Relaxed structures: InP/In0.75Ga0.25As0.3125P0.6875 on In0.75Ga0.25As0.3125P0.6875(001)

Each layer is strained to the substrate's lattice, and an alloy is one quasirandom cell.

Bulk InP, strained in its (001) plane (InP), relaxed in r2SCAN+rVV10:
{"group": "I-4m2", "cell": {"a": 4.127, "c": 5.936}, "sites": [["In", "2a", 0, 0, 0], ["P", "2d", 0, 0.5, 0.75]]}

Bulk In0.75Ga0.25As0.3125P0.6875, strained in its (001) plane (5 As, 4 Ga, 12 In and 11 P atoms), relaxed in r2SCAN+rVV10:
32
Lattice="8.2548 0 0 0 8.2548 0 0 0 11.6655" pbc="T T T"
In 4.106 4.18 0.713
In 4.146 8.209 0.665
In 8.236 8.161 0.707
In 0.023 4.232 0.758
As 2.081 8.158 2.246
P 2.094 4.24 2.281
As 6.163 4.22 2.306
As 6.175 8.164 2.276
In 2.09 2.092 3.715
Ga 2.135 6.176 3.672
Ga 6.121 6.209 3.718
In 6.172 2.047 3.758
As 0.009 6.186 4.969
P 4.121 6.279 5.062
P 0.004 2.07 5.171
P 4.133 1.964 5.257
In 4.146 4.181 6.546
Ga 4.135 8.194 6.54
In 8.233 4.149 6.596
In 8.242 8.233 6.587
P 2.178 8.232 7.905
P 2.078 4.135 7.994
P 6.077 8.139 7.99
P 6.173 4.235 8.079
In 2.13 2.037 9.403
In 6.128 2.047 9.413
In 2.08 6.207 9.428
Ga 6.163 6.198 9.423
P 4.223 6.182 10.811
P 8.152 6.195 10.776
As 0.008 2.069 10.928
P 4.122 2.076 10.955

A superlattice of the two layers (9 As, 6 Ga, 42 In and 39 P atoms), relaxed in r2SCAN:
96
Lattice="8.2548 0 0 0 8.2548 0 0 0 35.3065" pbc="T T T"
In 4.122 4.156 0.738
In 4.111 8.215 0.716
In 0.006 4.133 0.768
In 0.016 8.247 0.751
P 2.073 4.14 2.239
P 6.183 4.139 2.225
P 2.073 8.238 2.234
P 6.182 8.239 2.203
In 2.073 2.061 3.7
In 6.183 2.056 3.687
In 2.066 6.19 3.728
In 6.191 6.194 3.712
P 4.131 2.062 5.187
P 8.252 2.061 5.172
P 4.132 6.191 5.199
P 8.252 6.19 5.196
In 0 0.004 6.667
In 4.129 0.001 6.672
In 4.13 4.124 6.671
In 8.254 4.121 6.667
P 2.064 0 8.149
P 6.193 0 8.151
P 2.064 4.126 8.151
P 6.193 4.126 8.153
In 2.065 2.061 9.629
In 6.191 2.062 9.628
In 2.065 6.193 9.633
In 6.191 6.192 9.632
P 0 2.06 11.105
P 4.13 2.06 11.108
P 0 6.195 11.115
P 4.13 6.196 11.121
In 4.133 0.008 12.604
In 8.251 0.006 12.595
In 0 4.123 12.58
In 4.129 4.12 12.587
P 2.059 0.017 14.073
P 6.197 0.016 14.096
P 2.061 4.114 14.059
P 6.196 4.115 14.064
In 2.061 6.187 15.514
In 6.196 6.177 15.535
In 2.049 2.072 15.57
In 6.207 2.082 15.589
P 4.118 2.086 17.045
P 0.012 6.169 17.008
P 4.118 6.178 16.989
P 0.01 2.093 17.095
In 4.084 4.156 18.521
In 0.008 8.221 18.492
In 4.122 8.238 18.459
In 0.047 4.174 18.586
As 6.178 8.172 20.04
P 2.1 4.214 20.112
As 6.159 4.211 20.091
As 2.079 8.187 20.061
In 6.17 2.042 21.547
Ga 2.133 6.179 21.455
Ga 6.124 6.214 21.488
In 2.092 2.09 21.551
As 0.005 6.189 22.751
P 4.125 6.282 22.837
P 8.246 2.07 22.974
P 4.145 1.964 23.062
In 4.148 4.187 24.331
Ga 4.138 8.19 24.325
In 8.228 4.157 24.384
In 8.238 8.229 24.375
P 2.179 8.231 25.683
P 2.078 4.138 25.776
P 6.074 8.137 25.773
P 6.17 4.239 25.866
In 2.131 2.034 27.179
In 6.126 2.045 27.19
In 2.082 6.211 27.208
Ga 6.157 6.203 27.204
P 8.149 6.208 28.542
P 4.223 6.188 28.593
As 0.007 2.057 28.697
P 4.123 2.071 28.736
In 4.111 4.18 30.149
In 4.149 8.208 30.121
In 0.017 4.235 30.158
In 8.23 8.158 30.156
P 2.071 4.247 31.675
As 6.184 4.222 31.722
As 2.077 8.145 31.693
As 6.176 8.159 31.744
In 2.061 2.113 33.104
Ga 2.12 6.145 33.103
In 6.196 2.069 33.193
Ga 6.132 6.183 33.167
As 0.014 6.18 34.449
P 4.111 6.173 34.468
P 0.026 2.071 34.619
P 4.104 2.072 34.611
